Relaxed structures: Si/Si0.1875Ge0.8125 on Si0.6875Ge0.3125(001)

Each layer is strained to the substrate's lattice, and an alloy is one quasirandom cell.

Bulk Si0.1875Ge0.8125, strained in its (001) plane (26 Ge and 6 Si atoms), relaxed in r2SCAN+rVV10:
32
Lattice="7.7782 0 0 0 7.7782 0 0 0 11.3614" pbc="T T T"
Ge -0.001 3.889 0.719
Ge 3.889 3.889 0.721
Ge 3.92 7.777 0.74
Ge 7.748 7.777 0.738
Ge 1.94 0.026 2.159
Ge 1.939 3.862 2.158
Ge 5.838 3.915 2.158
Si 5.839 7.754 2.158
Ge 5.842 1.919 3.541
Si 5.843 5.858 3.542
Si 1.934 1.949 3.569
Ge 1.935 5.829 3.569
Ge 3.87 1.946 4.947
Ge 3.923 5.834 4.947
Ge 0.017 1.946 4.994
Ge 7.743 5.834 4.994
Ge 3.889 0 6.378
Si 7.777 0.001 6.378
Ge 3.92 3.889 6.394
Si 7.75 3.889 6.395
Ge 5.86 0.005 7.783
Ge 1.919 3.893 7.784
Si 5.859 3.885 7.784
Ge 1.917 7.774 7.782
Ge 1.938 1.94 9.226
Ge 5.841 1.971 9.197
Ge 1.938 5.838 9.226
Ge 5.841 5.808 9.197
Ge 3.902 1.943 10.646
Ge 3.893 5.835 10.646
Ge 7.766 1.943 10.656
Ge 7.775 5.835 10.656

A superlattice of the two layers (39 Ge and 57 Si atoms), relaxed in r2SCAN:
96
Lattice="7.7782 0 0 0 7.7782 0 0 0 33.1806" pbc="T T T"
Si 0 0.001 0.697
Si 3.89 0.001 0.694
Si 3.895 3.89 0.683
Si 7.772 3.89 0.686
Si 5.832 0.006 2.031
Si 1.946 3.895 2.018
Si 5.832 3.884 2.029
Si 1.946 7.773 2.029
Si 1.945 1.947 3.364
Si 5.833 1.945 3.377
Si 1.945 5.832 3.373
Si 5.833 5.834 3.367
Si 0.002 1.946 4.713
Si 3.887 1.946 4.714
Si 3.89 5.833 4.714
Si 7.777 5.833 4.713
Si 0 0 6.057
Si 3.888 0 6.057
Si 0 3.889 6.058
Si 3.889 3.889 6.058
Si 1.944 0 7.401
Si 5.834 0 7.401
Si 1.944 3.889 7.401
Si 5.834 3.889 7.401
Si 1.944 1.945 8.745
Si 5.834 1.945 8.746
Si 1.944 5.833 8.745
Si 5.834 5.833 8.746
Si 0 1.945 10.09
Si 3.888 1.945 10.089
Si 0.001 5.833 10.09
Si 3.888 5.833 10.089
Si 0 0 11.433
Si 3.889 0 11.431
Si 0.002 3.889 11.437
Si 3.887 3.889 11.435
Si 1.945 0.001 12.775
Si 1.945 3.887 12.786
Si 5.832 3.89 12.776
Si 5.832 7.776 12.774
Si 1.946 1.937 14.131
Si 5.832 1.943 14.114
Si 1.946 5.84 14.122
Si 5.832 5.834 14.123
Si 3.898 1.937 15.464
Si 7.769 1.937 15.455
Si 0.002 5.839 15.455
Si 3.887 5.839 15.464
Ge -0.001 3.889 16.826
Ge 3.889 3.888 16.84
Ge 3.914 7.777 16.869
Ge 7.753 7.777 16.856
Ge 1.937 0.026 18.293
Ge 1.936 3.862 18.281
Ge 5.841 3.916 18.279
Si 5.841 7.753 18.281
Ge 5.844 1.919 19.665
Si 1.932 1.95 19.697
Ge 1.933 5.828 19.698
Si 5.845 5.858 19.666
Ge 0.017 1.947 21.124
Ge 3.87 1.948 21.073
Ge 3.924 5.832 21.074
Ge 7.742 5.833 21.124
Ge 3.889 0.001 22.506
Si 7.776 0.001 22.507
Ge 3.921 3.889 22.526
Si 7.749 3.889 22.526
Ge 5.861 0.004 23.914
Ge 1.918 3.893 23.916
Si 5.861 3.885 23.916
Ge 1.916 7.774 23.914
Ge 5.843 1.972 25.33
Ge 5.843 5.807 25.33
Ge 1.937 1.94 25.361
Ge 1.937 5.838 25.361
Ge 3.904 1.943 26.781
Ge 7.765 1.943 26.797
Ge 3.895 5.834 26.78
Ge 7.773 5.834 26.797
Ge 0 3.889 28.228
Ge 3.89 3.889 28.22
Ge 3.923 7.777 28.236
Ge 7.746 7.777 28.244
Ge 1.946 0.027 29.655
Ge 1.946 3.862 29.665
Ge 5.833 3.916 29.665
Si 5.834 7.753 29.664
Ge 5.833 1.918 31.048
Si 1.946 1.941 31.07
Ge 1.946 5.837 31.07
Si 5.833 5.86 31.051
Ge 0.022 1.94 32.481
Ge 3.868 1.94 32.479
Ge 3.921 5.84 32.479
Ge 7.747 5.84 32.481
